Relaxed structures: P42/mnm RuO2(101) on C2/m AlWO4(20-1)

3 cells of RuO2(101) on 2 of AlWO4(20-1), with [11-1] along [1-12]; the film is strained by +3.2% and −4.5% in the plane and +0.3% along its normal. The learned potential PET-MAD placed the film on the substrate, for up to three pairs of terminations. DFT then relaxed up to 6 Å on each side of the interface, with the rest of the substrate held and the rest of the film rigid, and the same atoms of each slab alone.

The interface (28 Al, 172 O, 30 Ru and 28 W atoms), relaxed in r2SCAN+rVV10:
258
Lattice="-2.8548 6.3002 0 -8.5644 -6.3002 0 0 0 50.4" pbc="T T F"
O -8.562 -6.273 7.471
O -5.707 0.028 7.471
O -8.565 -0.061 7.722
O -2.855 -0.06 7.722
O -7.156 -4.365 8.847
O -10.029 -1.997 8.841
O -7.101 -1.995 8.841
O -4.319 -1.997 8.841
O -7.118 1.933 8.846
O -4.301 1.936 8.847
O -1.408 1.933 8.846
O -4.246 4.305 8.841
W -10.089 -0.036 8.861
W -7.036 -0.036 8.864
W -4.379 -0.036 8.861
W -1.326 -0.036 8.864
Al -8.565 -3.153 9.047
Al -5.71 3.148 9.047
Al -5.71 -3.223 9.207
Al -2.855 3.077 9.207
O -8.565 -0.003 10.217
O -2.855 -0.003 10.217
O -5.711 -0.047 10.342
O -2.856 6.253 10.342
O -8.567 -3.142 10.819
O -5.712 3.159 10.819
O -5.708 -3.193 10.992
O -2.854 3.108 10.992
Al -8.565 0.025 12.143
Al -2.856 0.025 12.143
O -7.178 -5.074 12.235
O -9.964 -1.261 12.239
O -7.165 -1.261 12.239
O -4.254 -1.261 12.239
O -7.098 1.225 12.236
O -4.323 1.226 12.235
O -1.389 1.225 12.236
O -4.311 5.04 12.239
W -9.863 -3.167 12.306
W -7.265 -3.167 12.306
Al -5.71 -0.058 12.349
W -7.008 3.133 12.306
W -4.41 3.134 12.306
Al -2.856 6.242 12.349
O -5.71 -3.154 13.585
O -2.855 3.146 13.585
O -8.564 -3.188 13.773
O -5.71 3.112 13.773
O -8.564 0.006 14.074
O -2.855 0.006 14.074
O -5.71 -0.028 14.263
O -2.855 6.273 14.263
Al -5.71 -3.134 15.458
Al -2.855 3.166 15.458
O -7.116 -4.414 15.566
O -9.971 -1.914 15.557
O -7.158 -1.914 15.557
O -4.261 -1.914 15.557
W -9.867 -0.014 15.562
W -7.262 -0.014 15.562
W -4.157 -0.014 15.562
W -1.552 -0.014 15.562
O -7.158 1.886 15.566
O -4.261 1.886 15.566
O -1.448 1.886 15.566
O -4.303 4.386 15.557
Al -8.564 -3.194 15.665
Al -5.71 3.106 15.665
O -5.71 -0.001 16.86
O 0 -0.001 16.86
O -8.564 -0.035 17.048
O -2.855 -0.035 17.048
O -5.71 -3.14 17.35
O -2.855 3.16 17.35
O -8.564 -3.174 17.538
O -5.71 3.126 17.538
Al -8.564 -6.281 18.733
Al -5.71 0.02 18.733
O -7.116 -5.061 18.832
W -7.012 -3.161 18.837
W -4.407 -3.161 18.837
O -10.013 -1.26 18.842
O -7.116 -1.26 18.842
O -4.303 -1.26 18.842
O -7.158 1.239 18.832
O -4.261 1.239 18.832
O -1.448 1.239 18.832
W -4.157 3.14 18.837
W -1.552 3.14 18.837
O -4.261 5.04 18.842
Al -8.564 -0.041 18.941
Al -2.855 -0.041 18.941
O -8.564 -3.147 20.135
O -5.71 3.153 20.135
O -5.71 -3.181 20.324
O -2.855 3.119 20.324
O -8.564 -6.287 20.625
O -5.71 0.014 20.625
O -8.564 -0.021 20.813
O -2.855 -0.021 20.813
Al -8.564 -3.127 22.008
Al -5.71 3.173 22.008
O -7.158 -4.407 22.117
O -10.013 -1.907 22.107
O -7.116 -1.907 22.107
O -4.303 -1.907 22.107
W -10.117 -0.007 22.112
W -7.012 -0.007 22.112
W -4.407 -0.007 22.112
W -1.302 -0.007 22.112
O -7.116 1.893 22.117
O -4.303 1.893 22.117
O -1.407 1.893 22.117
O -4.261 4.393 22.107
Al -5.71 -3.187 22.216
Al -2.855 3.113 22.216
O -8.564 0.006 23.41
O -2.855 0.006 23.41
O -5.71 -0.028 23.599
O -2.855 6.273 23.599
O -8.564 -3.133 23.9
O -5.71 3.167 23.9
O -5.71 -3.167 24.089
O -2.855 3.133 24.089
Al -8.566 0.035 25.314
Al -2.852 0.018 25.31
O -7.161 -5.053 25.4
W -9.869 -3.157 25.356
W -7.253 -3.151 25.362
O -9.959 -1.252 25.421
O -7.172 -1.25 25.415
O -4.268 -1.257 25.404
O -7.124 1.247 25.4
O -4.293 1.244 25.399
O -1.403 1.243 25.398
W -6.996 3.148 25.399
W -4.425 3.142 25.391
O -4.292 5.042 25.41
Al -5.712 -0.033 25.515
Al -2.851 6.265 25.523
O -5.724 -3.139 26.671
O -2.833 3.153 26.657
O -8.566 -3.18 26.843
O -5.703 3.121 26.886
O -2.864 -0.013 27.229
O -8.566 0.044 27.271
O -11.414 0.001 27.416
O -5.718 -0.019 27.395
Al -5.689 -3.118 28.491
Al -2.843 3.16 28.451
Al -8.556 -3.196 28.625
O -4.316 -1.93 28.713
W -7.237 0.017 28.747
W -4.178 -0.003 28.734
W -1.582 -0.05 28.731
O -4.173 1.93 28.749
O -7.161 1.963 28.693
O -4.267 4.329 28.661
O -7.14 -4.335 28.805
O -9.928 -1.985 28.82
O -7.143 -1.924 28.81
W -9.872 -0.005 28.768
O -1.442 1.901 28.838
Al -5.693 3.113 28.968
O -2.89 6.048 29.88
O -5.65 0.279 30.002
O -8.521 0.407 30.133
O -2.925 -0.422 30.17
O -5.588 3.146 30.856
O -5.197 -2.563 31.296
O -3.325 1.786 31.431
O -7.328 -1.135 31.519
O -0.636 1.228 31.559
O -9.908 -0.656 31.687
Ru -3.636 -1.621 31.909
Ru -5.112 1.491 31.887
Ru -6.812 -2.752 32.146
Ru -8.378 0.261 32.144
Ru -3.089 5.811 32.104
Ru -1.795 2.505 32.151
O -6.883 1.37 32.722
O -6.664 -4.529 32.837
O -2.134 -0.714 32.761
O -4.746 -0.233 32.75
O -2.936 3.99 32.822
O -8.821 -2.868 32.868
O -4.135 -2.358 33.71
O -4.91 2.342 33.687
O -6.755 -1.976 33.908
O -0.106 0.125 33.927
O -2.252 1.829 33.888
O -8.775 -0.275 33.975
Ru -5.253 -0.945 34.538
Ru -6.697 2.206 34.516
Ru -7.145 -5.196 34.634
Ru -8.604 -2.061 34.621
Ru -1.948 0.059 34.589
Ru -3.425 3.239 34.564
O -3.772 -0.028 35.327
O -6.407 0.457 35.318
O -8.507 2.082 35.334
O -1.883 4.155 35.343
O -4.536 4.633 35.346
O -8.316 -3.797 35.354
O -3.893 2.512 36.348
O -6.511 3.017 36.337
O -5.762 -1.668 36.36
O -8.409 -1.228 36.409
O -10.511 0.424 36.404
O -1.754 0.892 36.384
Ru -8.812 -4.467 37.127
Ru -5.481 -3.417 37.128
Ru -10.239 -1.317 37.128
Ru -6.908 -0.267 37.127
Ru -3.578 0.783 37.128
Ru -5.005 3.933 37.127
O -7.278 -3.535 37.89
O -9.928 -3.058 37.899
O -3.267 -0.958 37.899
O -5.375 0.665 37.89
O -8.025 1.143 37.899
O -3.472 4.865 37.89
O -5.283 -2.6 38.916
O -7.393 -0.965 38.907
O -10.041 -0.5 38.916
O -0.732 1.135 38.907
O -3.38 1.601 38.916
O -5.49 3.235 38.907
Ru -7.092 -2.692 39.688
Ru -3.776 -1.675 39.681
Ru -8.534 0.425 39.681
Ru -5.189 1.508 39.688
Ru -1.873 2.526 39.681
Ru -3.286 5.708 39.688
O -6.818 -4.457 40.42
O -8.924 -2.809 40.412
O -2.262 -0.709 40.412
O -4.914 -0.257 40.42
O -7.02 1.391 40.412
O -3.011 3.943 40.42
O -4.263 -2.386 41.464
O -6.884 -1.87 41.478
O -9.021 -0.286 41.464
O -0.222 0.23 41.478
O -2.36 1.814 41.464
O -4.98 2.33 41.478
Ru -7.275 -5.051 42.19
Ru -8.794 -2.081 42.187
Ru -5.372 -0.851 42.19
Ru -2.133 0.019 42.187
Ru -6.891 2.119 42.187
Ru -3.469 3.35 42.19
O -8.328 -3.716 42.912
O -3.835 -0.086 42.898
O -6.425 0.485 42.912
O -8.593 2.014 42.898
O -1.931 4.114 42.898
O -4.521 4.685 42.912

The strained slab of P42/mnm RuO2(101) alone (60 O and 30 Ru atoms), relaxed in r2SCAN+rVV10:
90
Lattice="-2.8548 6.3002 0 -8.5644 -6.3002 0 0 0 25.6" pbc="T T F"
O -5.137 -2.571 7.044
O -7.306 -1.048 7.031
O -9.895 -0.471 7.043
O -0.644 1.052 7.031
O -3.233 1.629 7.043
O -5.403 3.152 7.031
Ru -6.838 -2.686 7.747
Ru -3.598 -1.811 7.746
Ru -8.356 0.289 7.746
Ru -4.935 1.515 7.747
Ru -1.695 2.389 7.746
Ru -3.031 5.715 7.747
O -6.627 -4.476 8.47
O -8.758 -2.884 8.459
O -2.097 -0.785 8.459
O -4.724 -0.277 8.469
O -6.855 1.316 8.459
O -2.821 3.924 8.47
O -4.113 -2.396 9.51
O -6.756 -1.924 9.516
O -8.871 -0.296 9.51
O -0.095 0.176 9.516
O -2.21 1.804 9.51
O -4.853 2.276 9.516
Ru -7.143 -5.177 10.247
Ru -8.578 -2.05 10.244
Ru -5.239 -0.977 10.247
Ru -1.916 0.05 10.244
Ru -6.674 2.15 10.244
Ru -3.336 3.223 10.247
O -8.288 -3.777 11.018
O -10.4 -2.148 11.012
O -3.738 -0.048 11.012
O -6.385 0.423 11.018
O -8.497 2.052 11.012
O -4.481 4.623 11.018
O -5.743 -1.692 12.041
O -8.383 -1.211 12.044
O -10.501 0.408 12.041
O -1.722 0.889 12.044
O -3.84 2.508 12.041
O -6.48 2.989 12.044
Ru -8.78 -4.478 12.8
Ru -5.45 -3.428 12.8
Ru -10.208 -1.328 12.8
Ru -6.877 -0.278 12.8
Ru -3.547 0.772 12.8
Ru -4.974 3.922 12.8
O -7.247 -3.546 13.562
O -9.897 -3.069 13.571
O -3.236 -0.968 13.571
O -5.344 0.654 13.562
O -7.994 1.132 13.571
O -3.441 4.854 13.562
O -5.252 -2.611 14.588
O -7.362 -0.976 14.579
O -10.01 -0.511 14.588
O -0.701 1.124 14.579
O -3.349 1.59 14.588
O -5.459 3.224 14.579
Ru -7.061 -2.703 15.36
Ru -3.745 -1.686 15.354
Ru -8.503 0.414 15.354
Ru -5.158 1.497 15.36
Ru -1.842 2.515 15.354
Ru -3.255 5.697 15.36
O -6.787 -4.468 16.093
O -8.892 -2.82 16.084
O -2.231 -0.72 16.084
O -4.883 -0.268 16.093
O -6.989 1.38 16.084
O -2.98 3.932 16.093
O -4.232 -2.397 17.136
O -8.99 -0.297 17.136
O -2.329 1.803 17.136
O -6.852 -1.881 17.15
O -0.191 0.219 17.15
O -4.949 2.319 17.15
Ru -7.244 -5.062 17.862
Ru -8.763 -2.092 17.859
Ru -5.341 -0.862 17.862
Ru -2.102 0.008 17.859
Ru -6.86 2.108 17.859
Ru -3.438 3.339 17.862
O -8.297 -3.727 18.584
O -3.803 -0.097 18.57
O -6.394 0.474 18.584
O -8.561 2.003 18.57
O -1.9 4.103 18.57
O -4.49 4.674 18.584
